Relaxed point defects in CdBe4Te5 (I-4)

Each is one defect in a periodic cell, named by the atoms that it adds and removes. Nearby atoms may have rearranged, and its site needn't be the most stable one. Unless it was free, the lattice is the bulk crystal's, which may come from another functional.

One Te vacancy (Be20Cd5Te24, charge -1, atomic moments summing to 0.5 μB), relaxed in r2SCAN:
49
Lattice="0 9.1969 -5.8539 9.1969 0 -5.8539 -4.5985 -4.5985 -8.7808" pbc="T T T"
Be 1.823 3.592 -17.674
Te 2.563 5.566 -16.32
Te 4.518 0.008 -16.23
Te 0.994 1.984 -15.982
Be -0.991 2.795 -14.752
Be 2.786 0.902 -14.693
Cd 4.602 4.582 -14.673
Te 1.999 -1.074 -13.434
Te -2.03 0.972 -13.416
Te -0.025 4.531 -13.19
Te 3.559 2.567 -13.037
Te 5.601 6.558 -13.014
Be -3.794 1.782 -11.852
Cd -0.045 -0.061 -11.757
Be 5.497 1.758 -11.772
Be 1.773 3.649 -11.715
Be 7.445 5.555 -11.672
Be 3.677 7.367 -11.737
Be 3.432 -1.701 -11.626
Be -1.772 5.343 -11.63
Te 6.599 3.544 -10.473
Te -2.619 3.458 -10.422
Te 2.566 5.597 -10.432
Te 4.631 -0.063 -10.29
Te 8.258 7.373 -10.253
Te -1.083 -2.055 -10.085
Te 1.005 1.94 -10.101
Te -1.049 7.113 -10.09
Be -2.931 -0.846 -8.954
Be 0.859 -2.866 -8.801
Be 2.801 0.854 -8.801
Be 8.211 2.698 -8.805
Be -0.922 2.755 -8.789
Cd 4.597 4.547 -8.821
Be 6.433 -0.918 -8.725
Be 0.924 6.411 -8.749
Te 1.984 -1.079 -7.529
Te -2.034 0.934 -7.538
Te 7.349 0.905 -7.411
Te 1.829 8.225 -7.394
Cd -3.417 -2.708 -7.299
Te -0.012 4.563 -7.342
Te 3.59 2.528 -7.182
Be 5.553 1.648 -5.965
Cd -0.029 -0.076 -5.859
Be 1.764 3.611 -5.886
Te 4.573 -0.047 -4.414
Te 0.992 1.948 -4.244
Be 2.752 0.784 -2.912

One Be vacancy (Be19Cd5Te25, charge -2), loosely relaxed in r2SCAN:
49
Lattice="0 9.1969 -5.8539 9.1969 0 -5.8539 -4.5985 -4.5985 -8.7808" pbc="T T T"
Be 1.8 3.699 -17.562
Te 2.612 5.642 -16.293
Te 4.617 0.029 -16.093
Te 1.018 2.005 -15.943
Be -0.92 2.819 -14.674
Be 2.817 0.933 -14.626
Cd 4.637 4.713 -14.58
Te 1.986 -0.999 -13.375
Te -2.009 1.025 -13.358
Te 0.008 4.59 -13.2
Te 5.629 -2.586 -12.982
Te 3.578 2.631 -13.025
Te 5.668 6.648 -12.948
Be 3.682 -1.701 -11.72
Cd 0.009 0.006 -11.71
Be 5.454 1.748 -11.706
Be -3.687 1.807 -11.71
Be 1.782 3.68 -11.709
Be -1.72 5.537 -11.674
Be 7.342 5.495 -11.671
Be 3.744 7.363 -11.721
Te 6.625 3.539 -10.408
Te -2.603 3.595 -10.423
Te 2.607 5.602 -10.422
Te 4.572 0.013 -10.268
Te -1.015 -1.998 -10.064
Te 0.991 2.017 -10.064
Te 8.195 7.208 -10.073
Te -1.041 7.155 -10.036
Be 0.882 6.353 -8.852
Be 0.934 -2.812 -8.8
Be 2.828 0.89 -8.833
Be -0.933 2.829 -8.78
Cd 4.612 4.561 -8.796
Be -2.814 -0.905 -8.749
Be 8.277 2.796 -8.719
Te 2.019 -1.026 -7.494
Te -1.987 1.02 -7.472
Te 7.172 1.023 -7.543
Te 1.98 8.168 -7.504
Te -0.008 4.597 -7.295
Te 3.568 2.579 -7.144
Cd 9.131 0.074 -5.899
Be 5.565 1.788 -5.915
Cd -0.014 -0.107 -5.794
Be 1.77 3.657 -5.841
Te 4.612 0.015 -4.393
Te 1.011 1.985 -4.202
Be 2.818 0.9 -2.918

Te in place of one Cd atom (Be20Cd4Te26, charge +2), loosely relaxed in r2SCAN:
50
Lattice="0 9.1969 -5.8539 9.1969 0 -5.8539 -4.5985 -4.5985 -8.7808" pbc="T T T"
Be 1.737 3.723 -17.516
Te 2.6 5.623 -16.268
Te 4.606 0.018 -16.106
Te 1.028 1.998 -15.919
Be 2.83 0.924 -14.61
Be -0.868 2.812 -14.605
Cd 4.594 4.582 -14.627
Te 2.004 -1.018 -13.363
Te -1.994 1.033 -13.369
Te 0.019 4.6 -13.17
Te 3.583 2.597 -12.984
Te 5.616 6.596 -12.99
Te 5.67 -2.489 -12.912
Be 7.401 5.471 -11.753
Be 3.62 -1.771 -11.694
Cd 0.007 0.014 -11.703
Be -3.61 1.777 -11.699
Be 5.506 1.765 -11.736
Be 1.785 3.665 -11.688
Be -1.731 5.469 -11.679
Be 3.676 7.415 -11.728
Te -2.595 3.583 -10.417
Te 6.599 3.568 -10.427
Te 2.599 5.626 -10.43
Te 4.594 -0.003 -10.246
Te -1.014 -1.998 -10.063
Te 1.022 2.003 -10.061
Te -1.017 7.201 -10.084
Te 8.133 7.096 -9.98
Be 0.915 -2.818 -8.786
Be 6.358 -0.985 -8.802
Be -2.783 -0.868 -8.819
Be 2.797 0.904 -8.763
Be -0.903 2.813 -8.803
Be 8.328 2.872 -8.834
Cd 4.589 4.589 -8.778
Be 0.879 6.318 -8.835
Te 7.088 1.081 -7.598
Te 2.096 8.131 -7.596
Te 2.009 -1.032 -7.505
Te -1.995 1.029 -7.499
Te -0.001 4.592 -7.322
Te 3.574 2.588 -7.144
Cd 0.024 0.006 -5.874
Te 9.193 0.001 -5.856
Be 1.786 3.693 -5.853
Be 5.466 1.809 -5.827
Te 4.591 -0.004 -4.391
Te 1.026 2.017 -4.226
Be 2.827 0.989 -2.944

Te in place of one Be atom (Be39Cd10Te51, charge +3, atomic moments summing to 0.6 μB), relaxed in r2SCAN:
100
Lattice="9.1969 9.1969 -5.8539 13.7954 -4.5985 -2.9269 0 -9.1969 -11.7077" pbc="T T T"
Cd 22.974 -4.588 -20.465
Te 18.404 -4.602 -19.021
Be 20.18 -5.51 -17.564
Be 12.878 -1.819 -17.594
Be 16.634 -3.691 -17.544
Te 15.814 -5.624 -16.287
Te 11.786 -3.586 -16.294
Te 20.982 -3.546 -16.297
Te 13.803 -9.207 -16.091
Te 13.827 -0.046 -16.147
Te 8.185 -2.003 -15.913
Te 17.386 -2.007 -15.917
Be 12.004 -8.291 -14.661
Be 8.273 -6.372 -14.651
Be 17.503 -6.35 -14.666
Cd 13.815 -4.576 -14.669
Be 10.111 -2.83 -14.66
Be 12.022 0.805 -14.713
Be 15.58 -10.115 -14.636
Cd 4.608 -4.583 -14.623
Be 19.302 -2.815 -14.646
Be 15.577 -0.953 -14.634
Te 11.163 -10.215 -13.404
Te 7.193 -8.172 -13.37
Te 16.398 -8.156 -13.394
Te 11.226 -1.041 -13.365
Te 20.421 -1.015 -13.375
Te 16.404 0.998 -13.375
Te 9.198 -4.593 -13.188
Te 18.403 -4.585 -13.171
Te 13.178 2.415 -13.214
Te 3.581 -6.597 -12.986
Te 12.726 -6.59 -13.016
Te 5.637 -2.574 -12.993
Te 14.818 -2.606 -12.987
Be 12.821 -11.007 -11.818
Be 14.769 -7.261 -11.839
Cd 9.128 -0.141 -11.813
Cd 9.173 -9.21 -11.724
Be 5.513 -7.427 -11.747
Be 10.948 -5.484 -11.694
Be 7.42 -3.685 -11.723
Be 16.631 -3.663 -11.702
Be 12.888 -1.803 -11.712
Cd 18.433 -0.002 -11.683
Te 10.957 3.616 -11.728
Be 14.854 1.686 -11.587
Te 13.499 -8.934 -10.529
Te 6.615 -5.626 -10.464
Te 15.795 -5.581 -10.422
Te 11.779 -3.571 -10.425
Te 15.833 3.57 -10.41
Te 13.818 -0.048 -10.209
Te 10.151 -7.175 -10.086
Te 17.387 -1.997 -10.063
Te 19.423 2.011 -10.056
Te 1.049 -7.175 -10.041
Te 8.156 -2.03 -10.042
Te 10.109 1.655 -9.809
Cd 4.666 -4.465 -8.886
Be 8.25 -6.355 -8.784
Cd 13.779 -4.565 -8.779
Be 10.104 -2.828 -8.79
Be 6.367 -0.899 -8.777
Be 17.501 2.805 -8.76
Be 11.896 -8.203 -8.73
Be 15.608 -0.929 -8.737
Be 12.135 0.825 -8.654
Be 8.191 2.851 -8.717
Cd 13.916 4.524 -8.674
Be 9.956 6.425 -8.699
Te 11.193 -1.061 -7.454
Te 7.179 1.013 -7.48
Te 16.398 1.018 -7.489
Te 9.182 -4.595 -7.318
Te 9.181 4.592 -7.295
Te 12.735 -6.565 -7.14
Te 5.618 -2.581 -7.121
Te 14.823 -2.602 -7.126
Te 12.778 2.576 -7.1
Te 14.843 6.611 -7.12
Be 3.714 -1.679 -5.909
Be 5.509 1.808 -5.854
Be 10.945 -5.499 -5.832
Be 7.419 -3.685 -5.843
Be 12.906 -1.799 -5.835
Cd 9.184 -0.005 -5.832
Be 14.733 1.764 -5.846
Be 10.968 3.675 -5.828
Be 7.398 5.518 -5.822
Te 11.788 -3.58 -4.575
Te 6.596 3.589 -4.567
Te 4.611 0.027 -4.37
Te 2.683 -3.315 -4.312
Te 8.169 -2.019 -4.215
Te 10.206 2.007 -4.214
Be 10.092 -2.84 -2.953
Be 6.394 -0.918 -2.917
Be 2.816 0.934 -2.911
Te 2.005 -1.012 -1.648
